Relaxed point defects in Ag2GeO3 (P212121)

Each is one defect in a periodic cell, named by the atoms that it adds and removes. Nearby atoms may have rearranged, and its site needn't be the most stable one. Unless it was free, the lattice is the bulk crystal's, which may come from another functional.

Li in place of one Ag atom (Ag31Ge16LiO48), loosely relaxed in r2SCAN:
96
Lattice="9.3054 6.9873 0 9.3054 -6.9873 0 0 6.9873 -10.5697" pbc="T T T"
O 7.715 4.112 -10.12
O 12.377 4.095 -10.115
O 7.708 11.091 -10.137
O 12.36 11.098 -10.101
O 8.079 8.166 -10.021
O 8.058 1.194 -9.907
Ge 6.907 2.585 -9.865
Ge 11.56 2.57 -9.865
O 3.406 8.168 -9.916
O 12.713 8.184 -9.924
Ge 6.927 9.548 -9.9
Ge 11.549 9.564 -9.895
Ag 11.225 6.094 -9.279
Ag 15.849 6.082 -9.26
Ag 1.906 6.105 -9.219
Ag 6.571 6.101 -9.245
O 6.065 2.519 -8.316
O 10.735 2.478 -8.307
O 6.107 9.444 -8.338
O 10.701 9.469 -8.349
Ag 9.247 4.219 -8.182
Ag 4.544 4.272 -8.15
Ag 9.229 11.213 -8.167
Ag 13.878 4.179 -8.148
Ag 4.741 7.722 -7.657
Ag 9.373 7.705 -7.728
Ag 14.028 7.728 -7.686
Ag 9.403 0.715 -7.63
O 7.897 5.976 -7.522
O 12.54 5.981 -7.532
O 17.178 5.982 -7.548
O 3.194 6.076 -7.458
Ag 2.717 2.598 -6.612
Ag 7.408 2.606 -6.603
Ag 7.412 9.577 -6.602
Ag 12.025 2.54 -6.54
Ge 7.053 -0.905 -5.989
Ge 7.065 6.046 -5.965
Ge 11.7 6.066 -5.981
Ge 11.655 -0.853 -5.901
O 1.272 4.676 -5.916
O 5.879 4.683 -5.944
O 10.57 4.657 -5.936
O 15.226 4.686 -5.914
O 6.258 0.627 -5.726
O 6.298 7.589 -5.691
O 10.877 7.585 -5.729
O 10.762 0.592 -5.537
O 8.661 2.772 -4.865
O 3.894 2.885 -4.85
O 13.253 2.883 -4.819
O 17.848 2.934 -4.825
O 8.29 -1.09 -4.685
Ge 9.379 -2.539 -4.597
O 12.876 -1.175 -4.604
Ge 9.404 4.333 -4.605
Ge 4.707 4.409 -4.601
Ge 14.044 4.421 -4.58
O 8.228 5.699 -4.638
O 12.882 5.801 -4.647
Li 9.219 0.929 -4.327
Ag 5.056 0.912 -3.974
Ag 14.396 0.891 -3.957
Ag 9.703 7.88 -3.972
O 5.581 4.451 -3.063
O 10.198 -2.469 -3.038
O 10.221 4.462 -3.048
O 14.885 4.54 -3.032
Ag 7.077 2.727 -2.872
Ag 2.387 2.779 -2.874
Ag 16.363 2.771 -2.869
Ag 11.797 2.841 -2.834
Ag 6.929 -0.68 -2.421
O 8.493 0.983 -2.382
Ag 6.908 6.234 -2.405
Ag 11.549 6.243 -2.397
Ag 11.647 -0.813 -2.325
O 3.729 0.998 -2.236
O 13.054 1.013 -2.242
O 17.704 0.986 -2.231
Ag 8.879 -2.583 -1.312
Ag 13.59 -2.647 -1.299
Ag 8.893 4.387 -1.32
Ag 13.575 4.431 -1.272
Ge 9.256 0.917 -0.799
Ge 9.23 -6.079 -0.674
Ge 4.573 0.913 -0.688
Ge 13.888 0.92 -0.691
O 10.407 2.31 -0.691
O 10.384 -4.689 -0.631
O 5.725 2.304 -0.648
O 15.044 2.306 -0.638
O 10.073 -0.599 -0.494
O 5.404 -0.6 -0.437
O 14.685 -0.614 -0.45
O 10.041 6.369 -0.424
